Relaxed point defects in SrGeSe2 (P21/c)

Each is one defect in a periodic cell, named by the atoms that it adds and removes. Nearby atoms may have rearranged, and its site needn't be the most stable one. Unless it was free, the lattice is the bulk crystal's, which may come from another functional.

One interstitial Ge atom (Ge17Se32Sr16, charge +2), loosely relaxed in r2SCAN+rVV10:
65
Lattice="-12.2896 0 -0.2002 -6.1448 -12.0134 -0.1001 -6.1576 0 12.0636" pbc="T T T"
Se -7.589 -10.643 -0.111
Sr -10.834 -4.507 -0.054
Se -10.59 -1.46 -0.07
Sr -4.716 -4.554 0.043
Se -4.222 -1.396 0.045
Ge -16.875 -10.397 0.076
Ge -9.981 -10.961 0.203
Se -13.939 -4.362 0.16
Se -7.793 -4.339 0.264
Se -10.666 -10.499 2.479
Sr -13.811 -10.546 2.69
Se -16.875 -10.4 2.675
Se -14.071 -7.46 2.716
Se -7.928 -7.44 2.842
Ge -14.098 -4.426 2.773
Ge -16.585 -7.442 2.891
Ge -7.954 -4.448 2.85
Sr -7.627 -10.523 2.958
Ge -10.445 -7.362 3.002
Se -10.499 -4.583 2.987
Sr -10.734 -1.503 2.994
Se -4.345 -4.571 3.082
Sr -4.594 -1.525 3.14
Se -13.827 -1.665 3.206
Se -7.687 -1.661 3.293
Se -16.838 -7.59 5.469
Se -10.704 -7.58 5.538
Se -20.292 -10.498 5.715
Se -14.086 -10.486 5.73
Ge -16.565 -10.356 5.675
Sr -13.789 -7.426 5.751
Ge -14.07 -1.564 5.791
Ge -10.512 -10.471 5.942
Sr -7.674 -7.438 5.889
Sr -16.908 -4.492 5.935
Ge -7.95 -1.566 5.869
Se -10.469 -1.426 5.99
Sr -10.751 -4.501 6.051
Se -4.312 -1.444 6.13
Se -13.86 -4.309 6.253
Se -7.718 -4.326 6.37
Se -17.037 -10.353 8.42
Se -10.9 -10.335 8.497
Sr -20.167 -10.546 8.692
Se -20.345 -7.487 8.713
Ge -16.626 -7.271 8.732
Sr -13.962 -10.535 8.784
Se -14.148 -7.445 8.806
Ge -14.056 -4.384 8.83
Ge -7.99 -4.437 8.936
Sr -16.936 -1.425 8.947
Ge -10.561 -7.554 9.005
Se -16.598 -4.513 8.975
Sr -10.797 -1.456 9.004
Se -10.511 -4.493 9.088
Se -13.881 -1.641 9.333
Se -7.716 -1.668 9.386
Ge -17.828 -9.897 10.82
Se -17.005 -7.584 11.347
Se -10.88 -7.653 11.625
Se -20.561 -10.488 11.749
Sr -20.153 -7.447 11.727
Sr -13.93 -7.462 11.858
Ge -14.214 -1.568 11.892
Ge -7.76 -1.72 11.95

One interstitial Ge atom (Ge17Se32Sr16, charge +3, atomic moments summing to 0.6 μB), loosely relaxed in r2SCAN+rVV10:
65
Lattice="-12.2896 0 -0.2002 -6.1448 -12.0134 -0.1001 -6.1576 0 12.0636" pbc="T T T"
Se -10.571 -1.443 -0.069
Ge -16.702 -10.355 -0.005
Sr -10.841 -4.479 -0.04
Sr -4.715 -4.573 0.062
Se -4.235 -1.396 0.059
Se -13.94 -4.318 0.18
Ge -10.003 -11.021 0.311
Se -7.796 -4.334 0.264
Se -10.634 -10.514 2.556
Se -16.818 -10.392 2.557
Sr -13.763 -10.542 2.708
Se -14.075 -7.455 2.705
Se -7.927 -7.43 2.83
Ge -14.088 -4.401 2.801
Sr -7.573 -10.508 2.935
Ge -16.577 -7.42 2.897
Ge -7.949 -4.429 2.874
Ge -10.443 -7.33 3.01
Se -10.491 -4.575 2.998
Sr -10.726 -1.495 2.999
Se -4.337 -4.586 3.095
Se -13.824 -1.654 3.214
Sr -4.592 -1.551 3.167
Se -7.685 -1.662 3.313
Se -16.854 -7.601 5.485
Se -10.718 -7.579 5.538
Se -20.311 -10.498 5.671
Se -14.16 -10.473 5.724
Ge -16.612 -10.328 5.658
Sr -13.797 -7.414 5.743
Ge -14.069 -1.561 5.796
Ge -10.523 -10.482 5.929
Sr -7.696 -7.429 5.879
Sr -16.929 -4.487 5.944
Ge -7.965 -1.569 5.889
Se -10.483 -1.414 6.003
Sr -10.772 -4.497 6.058
Se -4.313 -1.44 6.142
Se -13.879 -4.306 6.244
Se -7.739 -4.32 6.374
Se -17.114 -10.375 8.508
Se -10.933 -10.352 8.482
Sr -20.221 -10.587 8.625
Se -20.367 -7.516 8.702
Ge -16.63 -7.244 8.693
Sr -13.984 -10.559 8.761
Se -14.166 -7.467 8.792
Ge -14.052 -4.39 8.814
Ge -8.002 -4.452 8.936
Sr -16.963 -1.443 8.948
Ge -10.571 -7.562 8.99
Se -16.604 -4.538 8.984
Sr -10.827 -1.494 9.01
Se -10.528 -4.527 9.105
Se -13.905 -1.68 9.334
Se -7.742 -1.688 9.391
Ge -17.743 -9.881 10.872
Se -17.047 -7.578 11.324
Se -10.882 -7.694 11.641
Se -20.207 -10.429 11.689
Sr -20.162 -7.357 11.713
Sr -13.949 -7.45 11.845
Se -13.833 -10.607 11.916
Ge -14.193 -1.662 11.891
Ge -7.75 -1.712 11.946

One interstitial Ge atom (Ge17Se32Sr16, charge +1, atomic moments summing to 0.6 μB), relaxed in r2SCAN+rVV10:
65
Lattice="-12.2896 0 -0.2002 -6.1448 -12.0134 -0.1001 -6.1576 0 12.0636" pbc="T T T"
Sr -10.795 -4.503 -0.051
Se -10.583 -1.456 -0.071
Ge -16.895 -10.369 0.011
Sr -4.676 -4.549 0.041
Se -4.272 -1.426 0.031
Se -13.908 -4.368 0.148
Ge -9.969 -10.941 0.342
Se -7.759 -4.358 0.256
Se -16.933 -10.374 2.61
Sr -13.863 -10.555 2.693
Se -10.783 -10.439 2.739
Se -14.104 -7.466 2.708
Ge -14.102 -4.448 2.748
Se -7.974 -7.479 2.823
Ge -7.965 -4.466 2.829
Sr -7.693 -10.548 2.894
Ge -16.621 -7.48 2.88
Ge -10.489 -7.461 3.005
Se -10.497 -4.569 2.98
Sr -10.754 -1.488 2.987
Se -4.339 -4.558 3.076
Sr -4.613 -1.508 3.121
Se -13.844 -1.66 3.197
Se -7.705 -1.668 3.28
Se -16.848 -7.602 5.459
Se -10.717 -7.59 5.562
Se -20.297 -10.511 5.684
Se -14.072 -10.505 5.738
Ge -16.567 -10.418 5.704
Sr -13.807 -7.438 5.745
Ge -14.103 -1.534 5.777
Ge -10.527 -10.437 5.948
Sr -7.678 -7.449 5.859
Sr -16.904 -4.5 5.926
Ge -7.957 -1.556 5.857
Sr -10.755 -4.507 6.04
Se -10.48 -1.44 5.989
Se -4.344 -1.44 6.124
Se -13.861 -4.315 6.253
Se -7.72 -4.337 6.363
Se -17.003 -10.353 8.37
Se -10.871 -10.321 8.566
Sr -20.125 -10.519 8.683
Se -20.339 -7.468 8.692
Sr -13.948 -10.528 8.802
Se -14.14 -7.439 8.802
Ge -16.62 -7.289 8.791
Ge -14.062 -4.369 8.829
Ge -8.003 -4.442 8.93
Ge -10.559 -7.579 9.01
Se -16.605 -4.502 8.966
Sr -16.937 -1.406 8.958
Sr -10.792 -1.435 9.02
Se -10.52 -4.483 9.073
Se -13.883 -1.62 9.307
Se -7.719 -1.653 9.373
Ge -17.819 -9.9 10.856
Se -16.944 -7.575 11.424
Se -10.815 -7.644 11.637
Se -20.478 -10.528 11.746
Sr -20.087 -7.465 11.713
Sr -13.872 -7.488 11.849
Se -13.571 -10.621 11.89
Ge -7.807 -1.663 11.938
Ge -14.207 -1.503 11.879

Se in place of one Sr atom (Ge16Se33Sr15, charge +2), relaxed in r2SCAN+rVV10:
64
Lattice="-12.2896 0 -0.2002 -6.1448 -12.0134 -0.1001 -6.1576 0 12.0636" pbc="T T T"
Sr -13.796 -7.558 -0.154
Se -10.495 -1.461 -0.121
Ge -10.516 -10.464 -0.036
Sr -10.762 -4.548 -0.047
Se -13.947 -4.312 -0.009
Se -4.341 -1.436 0.021
Se -7.756 -4.353 0.292
Ge -14.457 -4.282 2.323
Se -16.866 -10.297 2.372
Se -10.79 -10.34 2.497
Sr -7.771 -10.648 2.824
Se -7.814 -7.66 2.84
Se -14.504 -10.242 2.916
Ge -10.344 -7.624 2.939
Ge -16.488 -7.267 2.915
Se -13.821 -6.5 2.888
Ge -7.922 -4.457 2.877
Sr -10.595 -1.475 2.907
Se -10.44 -4.562 2.967
Se -4.521 -4.475 2.976
Sr -4.72 -1.329 3.073
Se -13.771 -2.138 3.247
Se -7.667 -1.876 3.353
Se -14.273 -10.625 5.305
Se -16.822 -7.611 5.358
Se -10.681 -7.709 5.535
Se -20.187 -10.58 5.69
Ge -16.85 -10.639 5.836
Sr -13.777 -7.554 5.766
Sr -7.654 -7.509 5.877
Sr -16.905 -4.578 5.935
Ge -14.079 -1.86 5.941
Ge -7.965 -1.669 5.86
Se -10.519 -1.486 5.949
Sr -10.758 -4.586 5.96
Ge -10.4 -10.459 6.075
Se -4.279 -1.565 6.09
Se -13.869 -4.444 6.344
Se -7.706 -4.382 6.391
Se -16.82 -10.415 8.327
Sr -19.931 -10.528 8.746
Se -10.703 -10.388 8.66
Sr -13.792 -10.561 8.815
Se -14.075 -7.508 8.798
Se -20.185 -7.426 8.798
Ge -16.601 -7.467 8.937
Ge -14.091 -4.482 8.924
Ge -7.973 -4.502 8.937
Sr -16.874 -1.504 8.93
Se -16.618 -4.588 8.968
Se -10.489 -4.548 8.978
Sr -10.724 -1.464 9.022
Ge -10.422 -7.494 9.064
Se -13.818 -1.664 9.225
Se -7.684 -1.604 9.387
Se -16.87 -7.635 11.497
Se -10.693 -7.615 11.634
Ge -22.719 -10.428 11.72
Se -20.247 -10.569 11.826
Ge -14.128 -1.519 11.835
Se -14.106 -10.55 11.851
Sr -13.829 -7.471 11.862
Sr -10.908 -4.491 11.94
Ge -7.97 -1.405 11.91

Se in place of one Sr atom (Ge16Se33Sr15, charge +4), loosely relaxed in r2SCAN+rVV10:
64
Lattice="-12.2896 0 -0.2002 -6.1448 -12.0134 -0.1001 -6.1576 0 12.0636" pbc="T T T"
Sr -13.816 -7.593 -0.068
Se -10.502 -1.409 -0.13
Ge -10.463 -10.407 -0.028
Se -13.991 -4.329 -0.048
Se -4.327 -1.414 0.034
Se -7.853 -4.441 0.181
Se -16.845 -10.327 2.313
Ge -14.363 -4.248 2.308
Se -10.66 -10.258 2.533
Ge -8.352 -4.702 2.479
Sr -7.652 -10.66 2.844
Se -14.503 -10.487 2.872
Ge -16.368 -7.173 2.907
Se -13.695 -6.457 2.935
Se -10.662 -4.54 2.885
Sr -10.32 -1.393 2.903
Ge -10.495 -7.591 3.023
Se -7.775 -7.046 2.957
Se -4.406 -4.471 2.979
Sr -4.77 -1.306 3.051
Se -13.672 -2.114 3.229
Se -7.512 -2.71 3.537
Se -14.233 -10.6 5.308
Se -16.817 -7.572 5.318
Se -10.678 -7.685 5.543
Se -20.2 -10.533 5.656
Ge -16.77 -10.632 5.821
Sr -13.789 -7.522 5.8
Sr -16.932 -4.517 5.885
Ge -14.04 -1.813 5.938
Sr -7.627 -7.506 6.034
Sr -10.796 -4.589 5.997
Se -10.432 -1.546 5.96
Ge -10.411 -10.504 6.089
Ge -7.944 -1.943 6.076
Se -4.241 -1.487 6.055
Se -13.887 -4.411 6.347
Se -7.752 -4.459 6.593
Se -16.792 -10.383 8.302
Sr -19.905 -10.502 8.711
Se -10.679 -10.374 8.677
Sr -13.769 -10.536 8.804
Se -14.09 -7.46 8.809
Ge -16.626 -7.472 8.928
Se -20.212 -7.387 8.895
Se -16.662 -4.575 8.89
Ge -14.145 -4.521 8.889
Sr -16.876 -1.48 8.906
Se -10.574 -4.554 9.019
Sr -10.736 -1.446 9.036
Ge -10.467 -7.484 9.105
Ge -8.066 -4.584 9.116
Se -13.825 -1.591 9.194
Se -7.692 -1.582 9.307
Se -16.882 -7.625 11.502
Ge -22.761 -10.462 11.64
Se -10.715 -7.626 11.655
Ge -14.132 -1.295 11.747
Se -20.251 -10.613 11.769
Sr -13.838 -7.513 11.834
Se -14.049 -10.544 11.877
Sr -17.061 -4.499 11.857
Ge -7.965 -1.402 11.86
Sr -10.938 -4.483 11.971

Se in place of one Sr atom (Ge16Se33Sr15, charge -2), relaxed in r2SCAN+rVV10:
64
Lattice="-12.2896 0 -0.2002 -6.1448 -12.0134 -0.1001 -6.1576 0 12.0636" pbc="T T T"
Ge -16.742 -10.401 -0.137
Sr -10.731 -4.482 -0.069
Se -10.58 -1.393 -0.06
Ge -8.02 -1.215 -0.084
Ge -10.458 -10.427 -0.006
Se -4.307 -1.467 0.038
Sr -4.621 -4.528 0.067
Se -13.861 -4.411 0.094
Se -7.7 -4.419 0.367
Se -7.638 -0.205 2.29
Se -16.92 -10.208 2.373
Se -10.68 -10.246 2.534
Se -14.135 -7.343 2.71
Ge -14.108 -4.56 2.733
Sr -7.66 -10.561 2.792
Ge -16.633 -7.576 2.81
Se -7.987 -7.523 2.798
Ge -10.528 -7.675 2.909
Ge -8.043 -4.751 2.858
Se -10.531 -4.439 2.952
Sr -10.51 -1.297 2.988
Se -4.326 -4.39 3.058
Se -13.729 -1.57 3.095
Sr -4.61 -1.308 3.059
Se -7.522 -2.114 3.765
Se -16.878 -7.641 5.408
Se -10.72 -7.639 5.512
Se -14.157 -10.644 5.714
Se -20.245 -10.511 5.662
Sr -13.832 -7.572 5.693
Ge -14.053 -1.518 5.7
Ge -16.651 -10.486 5.9
Sr -7.679 -7.451 5.864
Sr -16.904 -4.504 5.872
Ge -10.482 -10.459 5.975
Sr -10.758 -4.515 5.993
Se -13.857 -4.401 6.124
Se -10.51 -1.431 6.059
Se -4.305 -1.431 6.079
Ge -7.989 -1.344 6.198
Se -7.715 -4.386 6.419
Se -16.943 -10.352 8.494
Se -10.805 -10.345 8.55
Sr -20.041 -10.548 8.678
Se -20.267 -7.496 8.732
Ge -14.064 -4.229 8.716
Sr -13.898 -10.578 8.792
Se -14.107 -7.541 8.764
Se -13.852 -1.608 8.832
Ge -16.6 -7.552 8.908
Se -16.589 -4.473 8.919
Sr -16.894 -1.44 8.925
Ge -10.491 -7.548 9.023
Ge -7.974 -4.451 8.971
Se -10.501 -4.515 9.059
Sr -10.799 -1.455 9.099
Se -7.716 -1.672 9.417
Se -16.875 -7.602 11.492
Se -10.724 -7.619 11.594
Se -20.341 -10.562 11.741
Se -14.098 -10.516 11.837
Sr -19.964 -7.535 11.797
Sr -13.836 -7.457 11.797
Ge -7.935 -1.654 12.03

Se in place of one Sr atom (Ge16Se33Sr15, charge -4), loosely relaxed in r2SCAN+rVV10:
64
Lattice="-12.2896 0 -0.2002 -6.1448 -12.0134 -0.1001 -6.1576 0 12.0636" pbc="T T T"
Ge -16.972 -10.419 -0.174
Sr -10.724 -4.374 -0.033
Ge -1.653 -1.584 0.039
Se -10.512 -1.283 0.012
Sr -4.662 -4.506 0.1
Se -4.213 -1.426 0.098
Ge -10.695 -10.73 0.208
Se -13.867 -4.344 0.172
Se -7.693 -4.422 0.307
Se -7.161 -0.006 1.952
Se -16.854 -10.238 2.365
Sr -7.568 -10.691 2.728
Se -10.587 -10.324 2.734
Se -14.12 -7.451 2.685
Se -7.972 -7.656 2.759
Ge -16.592 -7.586 2.77
Ge -7.938 -4.75 2.849
Ge -14.014 -4.411 2.779
Ge -10.492 -7.739 2.865
Se -10.401 -4.335 2.984
Se -13.723 -1.685 3.046
Sr -9.799 -1.169 3.002
Se -4.229 -4.405 3.06
Sr -4.65 -1.362 3.118
Se -7.244 -2.483 4.143
Se -16.947 -7.579 5.379
Se -20.276 -10.502 5.548
Se -10.779 -7.605 5.46
Se -14.174 -10.643 5.737
Sr -13.914 -7.596 5.652
Ge -13.994 -1.605 5.75
Sr -7.744 -7.463 5.789
Sr -17.092 -4.393 5.812
Ge -16.624 -10.545 5.932
Ge -10.52 -10.517 5.894
Sr -10.855 -4.515 5.984
Se -13.967 -4.416 6.094
Se -10.461 -1.485 6.052
Se -4.238 -1.365 6.148
Ge -7.923 -1.725 6.336
Se -7.849 -4.51 6.718
Sr -20.04 -10.536 8.488
Se -16.967 -10.36 8.535
Se -10.85 -10.313 8.485
Se -13.789 -1.61 8.625
Se -20.377 -7.494 8.688
Ge -14.107 -4.213 8.697
Sr -13.93 -10.597 8.79
Se -14.152 -7.525 8.753
Ge -16.647 -7.471 8.928
Se -16.639 -4.402 8.896
Ge -10.614 -7.578 8.993
Sr -16.84 -1.367 9.008
Se -10.639 -4.492 9.108
Sr -10.753 -1.444 9.121
Ge -8.114 -4.642 9.178
Se -7.653 -1.691 9.507
Se -20.726 -10.329 11.323
Se -16.973 -7.463 11.455
Se -10.83 -7.551 11.56
Se -14.301 -10.533 11.821
Sr -20.03 -7.467 11.771
Sr -13.943 -7.468 11.791
Ge -14.017 -0.805 11.898

Se in place of one Sr atom (Ge16Se33Sr15, charge +1, atomic moments summing to 0.7 μB), loosely relaxed in r2SCAN+rVV10:
64
Lattice="-12.2896 0 -0.2002 -6.1448 -12.0134 -0.1001 -6.1576 0 12.0636" pbc="T T T"
Se -14.087 -10.572 -0.198
Sr -10.74 -4.543 -0.07
Se -10.462 -1.453 -0.106
Ge -10.483 -10.457 -0.044
Sr -4.621 -4.531 0.029
Se -4.313 -1.476 0.021
Se -13.851 -4.371 0.058
Se -7.714 -4.37 0.348
Se -16.832 -10.21 2.343
Se -10.853 -10.35 2.487
Ge -14.022 -4.506 2.6
Se -14.501 -10.539 2.803
Se -7.985 -7.562 2.816
Se -14.074 -7.163 2.751
Sr -7.816 -10.576 2.85
Ge -10.508 -7.672 2.947
Ge -16.601 -7.2 2.889
Ge -8.094 -4.444 2.884
Sr -10.665 -1.382 2.937
Se -10.611 -4.485 2.965
Se -4.257 -4.465 3.079
Sr -4.653 -1.381 3.062
Se -13.812 -1.62 3.199
Se -7.669 -1.926 3.339
Se -14.288 -10.582 5.272
Se -16.897 -7.575 5.392
Se -10.744 -7.684 5.537
Se -20.236 -10.523 5.735
Sr -13.844 -7.498 5.737
Ge -16.831 -10.608 5.797
Sr -7.705 -7.457 5.847
Ge -14.079 -1.586 5.75
Sr -16.901 -4.515 5.921
Ge -7.96 -1.687 5.87
Sr -10.779 -4.574 6.004
Se -10.51 -1.491 5.979
Ge -10.458 -10.484 6.111
Se -4.327 -1.461 6.089
Se -13.857 -4.372 6.24
Se -7.728 -4.35 6.364
Se -16.798 -10.421 8.313
Se -10.688 -10.404 8.7
Se -20.195 -7.458 8.73
Sr -13.78 -10.593 8.828
Sr -19.907 -10.543 8.768
Se -14.046 -7.542 8.778
Ge -14.048 -4.448 8.807
Ge -16.568 -7.488 8.902
Sr -16.834 -1.513 8.934
Ge -10.434 -7.486 9.046
Se -16.574 -4.584 8.951
Ge -7.946 -4.476 8.96
Sr -10.694 -1.484 9.047
Se -10.466 -4.556 9.052
Se -13.785 -1.667 9.302
Se -7.646 -1.656 9.398
Se -16.852 -7.647 11.472
Se -10.7 -7.628 11.599
Ge -22.729 -10.448 11.703
Sr -19.946 -7.526 11.793
Sr -13.819 -7.468 11.841
Se -14.085 -10.538 11.874
Ge -14.087 -1.544 11.883
Ge -7.945 -1.568 11.974

Se in place of one Sr atom (Ge16Se33Sr15, charge -1, atomic moments summing to 0.7 μB), loosely relaxed in r2SCAN+rVV10:
64
Lattice="-12.2896 0 -0.2002 -6.1448 -12.0134 -0.1001 -6.1576 0 12.0636" pbc="T T T"
Ge -16.729 -10.392 -0.142
Sr -10.762 -4.498 -0.075
Se -10.59 -1.411 -0.083
Ge -10.459 -10.392 -0.006
Se -4.298 -1.477 0.033
Sr -4.608 -4.535 0.06
Se -13.866 -4.423 0.097
Se -7.706 -4.334 0.338
Se -7.543 -0.439 2.194
Se -16.868 -10.224 2.375
Se -10.686 -10.237 2.536
Se -14.126 -7.35 2.723
Ge -14.109 -4.611 2.719
Sr -7.634 -10.535 2.797
Ge -16.628 -7.596 2.814
Se -7.989 -7.483 2.814
Ge -8.065 -4.731 2.807
Ge -10.543 -7.669 2.924
Se -10.526 -4.421 2.949
Sr -10.474 -1.283 2.999
Se -4.32 -4.416 3.056
Sr -4.551 -1.322 3.057
Se -13.685 -1.535 3.158
Se -7.461 -2.173 3.821
Se -16.865 -7.657 5.419
Se -10.716 -7.645 5.518
Se -14.178 -10.66 5.727
Se -20.247 -10.51 5.656
Sr -13.82 -7.573 5.708
Ge -14.051 -1.504 5.736
Ge -16.685 -10.434 5.905
Sr -7.672 -7.455 5.88
Sr -16.899 -4.506 5.873
Ge -10.486 -10.435 5.968
Sr -10.756 -4.521 5.995
Se -10.559 -1.434 6.063
Se -4.278 -1.433 6.071
Se -13.852 -4.392 6.18
Ge -8.078 -1.3 6.241
Se -7.713 -4.395 6.398
Se -16.941 -10.32 8.494
Se -10.803 -10.321 8.542
Sr -20.041 -10.514 8.666
Ge -14.094 -4.319 8.745
Sr -13.894 -10.523 8.816
Se -20.267 -7.46 8.75
Se -14.112 -7.483 8.773
Ge -16.618 -7.541 8.916
Se -16.612 -4.469 8.924
Ge -7.984 -4.495 8.941
Se -13.863 -1.577 8.912
Sr -16.92 -1.421 8.903
Ge -10.5 -7.542 9.033
Se -10.507 -4.506 9.052
Sr -10.793 -1.434 9.105
Se -7.72 -1.613 9.357
Se -16.87 -7.608 11.502
Se -10.723 -7.633 11.607
Se -20.335 -10.63 11.712
Sr -19.962 -7.581 11.816
Sr -13.834 -7.431 11.808
Ge -14.255 -1.302 11.803
Se -14.097 -10.492 11.853
Ge -7.958 -1.643 11.997

Se in place of one Sr atom (Ge16Se33Sr15, charge -3, atomic moments summing to 0.6 μB), loosely relaxed in r2SCAN+rVV10:
64
Lattice="-12.2896 0 -0.2002 -6.1448 -12.0134 -0.1001 -6.1576 0 12.0636" pbc="T T T"
Ge -16.83 -10.362 -0.19
Ge -10.507 -10.527 0.041
Sr -10.706 -4.423 -0.04
Ge -1.726 -1.635 0.012
Se -10.585 -1.336 -0.04
Ge -7.974 -1.019 -0.034
Sr -4.637 -4.502 0.102
Se -13.86 -4.372 0.143
Se -4.282 -1.428 0.067
Se -7.684 -4.4 0.458
Se -7.543 -0.041 2.191
Se -16.91 -10.2 2.336
Se -10.662 -10.278 2.578
Sr -7.642 -10.633 2.746
Se -14.126 -7.373 2.695
Ge -16.613 -7.574 2.786
Se -7.975 -7.629 2.766
Ge -14.074 -4.487 2.766
Ge -10.495 -7.699 2.871
Ge -8.039 -4.743 2.961
Se -10.536 -4.421 2.992
Se -13.714 -1.625 3.048
Sr -10.331 -1.256 3.001
Se -4.295 -4.375 3.074
Sr -4.685 -1.311 3.082
Se -7.482 -2.296 3.882
Se -16.896 -7.631 5.39
Se -10.73 -7.646 5.486
Se -20.266 -10.516 5.586
Se -14.135 -10.652 5.726
Sr -13.856 -7.606 5.672
Ge -14.049 -1.557 5.72
Sr -7.692 -7.457 5.799
Ge -16.593 -10.531 5.904
Ge -10.505 -10.455 5.925
Sr -16.944 -4.491 5.867
Sr -10.787 -4.544 6.02
Se -13.884 -4.424 6.119
Se -10.495 -1.496 6.079
Se -4.298 -1.428 6.101
Ge -7.958 -1.618 6.221
Se -7.752 -4.451 6.585
Se -16.938 -10.358 8.504
Se -10.811 -10.325 8.51
Sr -20.027 -10.534 8.557
Se -20.294 -7.486 8.694
Ge -14.06 -4.206 8.707
Se -13.823 -1.596 8.693
Sr -13.902 -10.597 8.771
Se -14.106 -7.54 8.763
Ge -16.599 -7.522 8.923
Se -16.587 -4.448 8.925
Ge -10.521 -7.558 8.997
Sr -16.867 -1.412 8.952
Se -10.544 -4.505 9.102
Ge -8.014 -4.526 9.097
Sr -10.783 -1.448 9.12
Se -7.69 -1.692 9.458
Se -20.492 -10.44 11.5
Se -16.9 -7.539 11.483
Se -10.753 -7.576 11.57
Se -14.16 -10.509 11.81
Sr -19.976 -7.495 11.774
Sr -13.867 -7.433 11.802

Se in place of one Ge atom (Ge15Se33Sr16, charge +2), loosely relaxed in r2SCAN+rVV10:
64
Lattice="-12.2896 0 -0.2002 -6.1448 -12.0134 -0.1001 -6.1576 0 12.0636" pbc="T T T"
Ge -10.657 -10.356 0.014
Sr -10.731 -4.507 -0.023
Sr -4.565 -4.543 0.049
Se -10.342 -1.395 -0.017
Se -4.356 -1.495 0.055
Se -13.837 -4.313 0.175
Se -7.681 -4.367 0.264
Se -10.879 -10.339 2.501
Sr -14.086 -10.559 2.556
Se -14.173 -7.483 2.669
Sr -7.766 -10.57 2.779
Se -7.994 -7.51 2.76
Ge -14.094 -4.436 2.754
Ge -10.511 -7.494 2.917
Ge -7.931 -4.454 2.876
Ge -16.668 -7.308 3.034
Se -10.455 -4.571 3.016
Sr -10.82 -1.561 2.98
Se -4.342 -4.533 3.069
Sr -4.649 -1.431 3.086
Se -13.904 -1.668 3.203
Se -7.716 -1.717 3.272
Se -17.068 -10.536 3.625
Se -10.725 -7.63 5.501
Se -16.849 -7.4 5.525
Se -20.454 -10.533 5.588
Se -13.954 -10.629 5.692
Sr -13.853 -7.434 5.697
Ge -16.282 -11.076 5.79
Sr -7.622 -7.512 5.79
Ge -7.72 -1.745 5.847
Ge -14.179 -1.467 5.769
Ge -10.655 -10.383 5.857
Sr -16.891 -4.437 5.937
Se -10.344 -1.492 6.036
Sr -10.779 -4.622 6.072
Se -4.424 -1.407 6.136
Se -13.843 -4.294 6.248
Se -7.743 -4.357 6.326
Se -17.056 -10.448 7.942
Se -10.896 -10.312 8.431
Sr -20.15 -10.577 8.599
Se -20.324 -7.526 8.63
Sr -13.974 -10.518 8.775
Se -14.113 -7.454 8.765
Ge -14.028 -4.397 8.797
Ge -10.537 -7.708 8.853
Ge -16.599 -7.256 8.896
Ge -8.015 -4.417 8.941
Se -16.591 -4.525 8.99
Sr -16.937 -1.41 9.016
Se -10.507 -4.48 9.084
Sr -10.801 -1.44 9.121
Se -13.883 -1.685 9.277
Se -7.729 -1.628 9.372
Se -10.665 -7.979 11.485
Se -16.862 -7.594 11.506
Se -19.613 -10.449 11.619
Sr -19.923 -7.373 11.672
Se -14.325 -10.523 11.805
Se -22.138 -10.304 11.79
Sr -13.85 -7.48 11.798
Ge -13.988 -1.722 11.868
Ge -8 -1.538 11.955

Se in place of one Ge atom (Ge15Se33Sr16, charge +1, atomic moments summing to 0.7 μB), loosely relaxed in r2SCAN+rVV10:
64
Lattice="-12.2896 0 -0.2002 -6.1448 -12.0134 -0.1001 -6.1576 0 12.0636" pbc="T T T"
Sr -10.835 -4.621 -0.058
Se -10.552 -1.552 -0.126
Ge -10.413 -10.362 0.008
Sr -4.661 -4.499 -0.014
Se -4.327 -1.427 0.014
Se -13.899 -4.305 0.136
Se -7.776 -4.415 0.259
Se -10.766 -10.31 2.536
Sr -13.947 -10.522 2.567
Se -14.113 -7.426 2.743
Ge -14.113 -4.438 2.706
Se -7.98 -7.468 2.828
Sr -7.702 -10.52 2.906
Ge -7.991 -4.48 2.859
Sr -10.789 -1.525 2.898
Ge -10.506 -7.528 2.952
Ge -16.635 -7.297 3.02
Se -10.51 -4.542 2.987
Se -4.368 -4.524 3.027
Sr -4.62 -1.413 3.038
Se -7.701 -1.69 3.222
Se -13.877 -1.622 3.199
Se -16.978 -10.509 3.597
Se -10.733 -7.627 5.517
Se -16.87 -7.401 5.524
Se -13.922 -10.637 5.735
Se -20.428 -10.543 5.749
Ge -16.256 -11.065 5.784
Sr -13.865 -7.455 5.757
Ge -7.726 -1.737 5.788
Ge -14.201 -1.446 5.76
Sr -7.647 -7.516 5.876
Sr -16.917 -4.442 5.885
Ge -10.648 -10.37 6.01
Sr -10.811 -4.606 6.019
Se -10.352 -1.473 5.987
Se -4.445 -1.409 6.076
Se -13.877 -4.336 6.21
Se -7.767 -4.358 6.281
Se -17.07 -10.431 7.932
Se -10.906 -10.286 8.554
Se -20.332 -7.413 8.703
Ge -14.117 -4.464 8.75
Sr -20.178 -10.489 8.823
Se -14.199 -7.47 8.794
Ge -16.689 -7.307 8.848
Sr -13.963 -10.505 8.852
Se -16.67 -4.567 8.94
Ge -8.039 -4.391 8.905
Sr -17.038 -1.403 8.928
Ge -10.587 -7.452 9.048
Se -10.539 -4.4 9.01
Se -13.994 -1.746 9.112
Sr -10.883 -1.381 9.087
Se -7.813 -1.583 9.322
Se -16.954 -7.687 11.475
Se -10.843 -7.513 11.541
Ge -14.299 -1.843 11.635
Se -19.236 -11.489 11.747
Se -21.246 -10.175 11.747
Sr -20.099 -7.363 11.731
Sr -13.863 -7.499 11.835
Se -14.001 -10.542 11.92
Ge -7.962 -1.491 11.911
